Relaxed structures: Si0.78125Ge0.21875/Ge on Si(001)

Each layer is strained to the substrate's lattice, and an alloy is one quasirandom cell.

A superlattice of the two layers (Ge57Si39), relaxed in r2SCAN:
96
Lattice="7.682 0 0 0 7.682 0 0 0 33.947" pbc="T T T"
Si 3.848 0.004 0.709
Si 7.676 0.003 0.699
Ge 3.846 3.839 0.719
Si 7.677 3.838 0.713
Si 1.915 0.023 2.035
Si 1.895 3.818 2.077
Si 5.788 3.842 2.101
Si 5.768 7.681 2.068
Si 1.914 1.906 3.43
Si 5.77 1.912 3.44
Ge 1.914 5.776 3.438
Si 5.771 5.771 3.45
Si 0.005 1.913 4.805
Si 3.838 1.892 4.779
Si 3.862 5.791 4.814
Si 7.664 5.77 4.835
Si 3.844 0.013 6.188
Si 7.68 0.007 6.182
Si 0.022 3.836 6.162
Ge 3.819 3.831 6.166
Si 1.913 0.02 7.54
Si 5.77 0.025 7.544
Si 1.893 3.821 7.564
Ge 5.792 3.818 7.571
Si 1.887 1.912 8.923
Si 5.794 1.889 8.947
Ge 1.913 5.769 8.948
Ge 5.769 5.798 8.973
Si 0.001 1.91 10.328
Ge 3.839 1.888 10.299
Si 0.005 5.77 10.378
Si 3.835 5.789 10.352
Si 0.002 0.01 11.717
Si 7.678 3.829 11.704
Ge 3.844 3.852 11.726
Si 3.838 7.669 11.733
Si 1.915 0.024 13.074
Si 5.767 0.001 13.085
Si 1.892 3.814 13.084
Si 5.79 3.837 13.105
Si 1.916 1.917 14.458
Si 5.766 1.915 14.455
Ge 1.911 5.762 14.457
Si 5.771 5.764 14.455
Si 3.842 1.92 15.802
Si 7.68 1.915 15.813
Si 3.866 5.76 15.821
Si 7.657 5.765 15.839
Ge 3.845 0.003 17.213
Ge 7.677 0.005 17.226
Ge 3.845 3.837 17.213
Ge 7.677 3.835 17.218
Ge 1.923 0.001 18.676
Ge 5.758 0.006 18.684
Ge 1.923 3.84 18.671
Ge 5.759 3.835 18.68
Ge 1.922 1.922 20.132
Ge 5.76 1.922 20.141
Ge 1.921 5.76 20.131
Ge 5.76 5.76 20.132
Ge 0.001 1.92 21.59
Ge 3.839 1.921 21.592
Ge 0 5.762 21.588
Ge 3.841 5.761 21.589
Ge 0 0 23.047
Ge 3.84 0 23.047
Ge 0 3.842 23.046
Ge 3.84 3.842 23.047
Ge 1.92 0 24.503
Ge 5.761 0 24.502
Ge 1.92 3.842 24.503
Ge 5.761 3.841 24.502
Ge 1.921 1.921 25.958
Ge 5.761 1.921 25.958
Ge 1.921 5.761 25.958
Ge 5.761 5.761 25.958
Ge 0 1.922 27.414
Ge 3.841 1.921 27.416
Ge 0 5.76 27.413
Ge 3.84 5.761 27.415
Ge 0.001 -0.001 28.866
Ge 3.84 0 28.872
Ge 0 3.842 28.872
Ge 3.84 3.842 28.873
Ge 1.916 0.001 30.326
Ge 1.92 3.841 30.331
Ge 5.762 3.843 30.328
Ge 5.765 7.681 30.323
Ge 1.917 1.918 31.786
Ge 5.765 1.918 31.776
Ge 1.916 5.765 31.786
Ge 5.766 5.765 31.784
Ge 3.848 1.896 33.23
Ge 7.676 1.923 33.247
Ge 3.842 5.787 33.235
Ge 7.681 5.759 33.255
